Relaxed structures: P-3m1 TiSe2(0001) on Pmn21 Cu2ZnSiS4(010)

4 cells of TiSe2(0001) on 1 of Cu2ZnSiS4(010), with [1-100] along [001]; the film is strained by +2.7% and −0.7% in the plane and −0.3% along its normal. The learned potential PET-MAD placed the film on the substrate, for up to three pairs of terminations. DFT then relaxed up to 6 Å on each side of the interface, with the rest of the substrate held and the rest of the film rigid, and the same atoms of each slab alone.

The interface (12 Cu, 24 S, 16 Se, 6 Si, 8 Ti and 6 Zn atoms), relaxed in r2SCAN+rVV10:
72
Lattice="6.0986 0 0 0 7.283 0 0 0 43.2" pbc="T T F"
S 0.712 1.728 7.288
S 0.714 5.562 7.286
Cu 2.787 1.819 7.977
Cu 2.786 5.462 7.98
S 4.014 0 8.306
Si 0.075 0.003 8.371
Zn 0.134 3.647 8.509
S 3.852 3.641 8.648
S 0.755 0.004 10.421
Zn 3.095 0.002 10.467
Si 3.098 3.643 10.649
S 0.959 3.643 10.691
Cu 6.093 1.79 11.605
Cu 6.092 5.499 11.603
S 3.828 1.901 11.668
S 3.828 5.387 11.666
S 0.771 1.729 13.766
Cu 3.031 1.84 13.809
Cu 3.031 5.443 13.809
S 0.771 5.554 13.766
S 4.003 0 14.748
Si 0.045 0 14.812
Zn 0.037 3.642 14.931
S 3.802 3.642 14.98
S 0.752 0 16.826
Zn 3.087 0 16.875
Si 3.094 3.642 16.994
S 0.954 3.642 17.057
Cu 6.08 1.802 17.996
S 3.82 1.912 18.04
S 3.82 5.37 18.04
Cu 6.08 5.481 17.996
S 0.752 1.727 20.172
Cu 3.006 1.828 20.178
Cu 3.007 5.453 20.178
S 0.753 5.556 20.172
S 3.987 -0.001 21.083
Si 0.022 0 21.234
Zn 0.011 3.641 21.346
S 3.781 3.641 21.282
Zn 3.077 0.001 23.209
S 0.734 0 23.267
Si 3.114 3.642 23.317
S 0.952 3.641 23.462
S 3.786 1.903 24.322
S 3.786 5.38 24.321
Cu 6.031 1.84 24.385
Cu 6.031 5.443 24.385
Se 0.18 1.809 26.884
Se 0.179 5.468 26.884
Se 3.177 3.64 27.02
Se 3.181 7.281 26.995
Ti 5.241 0.01 28.442
Ti 5.242 3.652 28.42
Ti 2.212 1.829 28.496
Ti 2.212 5.472 28.496
Se 4.281 1.819 29.945
Se 4.281 5.462 29.945
Se 1.174 3.64 29.965
Se 1.183 7.281 29.972
Se 3.275 0.004 32.98
Se 0.226 1.825 32.98
Se 3.275 3.646 32.98
Se 0.226 5.466 32.98
Ti 2.271 1.811 34.488
Ti 5.32 3.632 34.488
Ti 2.271 5.452 34.488
Ti 5.32 7.273 34.488
Se 1.27 0.003 35.992
Se 4.32 1.824 35.992
Se 1.27 3.645 35.992
Se 4.32 5.465 35.992

The strained slab of P-3m1 TiSe2(0001) alone (16 Se and 8 Ti atoms), relaxed in r2SCAN+rVV10:
24
Lattice="6.0986 0 0 0 7.283 0 0 0 22.4" pbc="T T F"
Se 3.197 0.005 6.59
Se 0.148 1.826 6.591
Se 3.197 3.647 6.591
Se 0.148 5.467 6.59
Ti 2.201 1.817 8.099
Ti 5.251 3.638 8.1
Ti 2.201 5.458 8.098
Ti 5.25 7.28 8.096
Se 1.195 0.009 9.602
Se 4.245 1.829 9.603
Se 1.196 3.65 9.603
Se 4.245 5.471 9.602
Se 3.255 0.01 12.668
Se 0.205 1.831 12.668
Se 3.255 3.652 12.668
Se 0.205 5.472 12.668
Ti 2.25 1.817 14.176
Ti 5.299 3.638 14.176
Ti 2.25 5.458 14.176
Ti 5.299 7.279 14.176
Se 1.25 0.009 15.681
Se 4.299 1.83 15.681
Se 1.25 3.65 15.681
Se 4.299 5.471 15.681
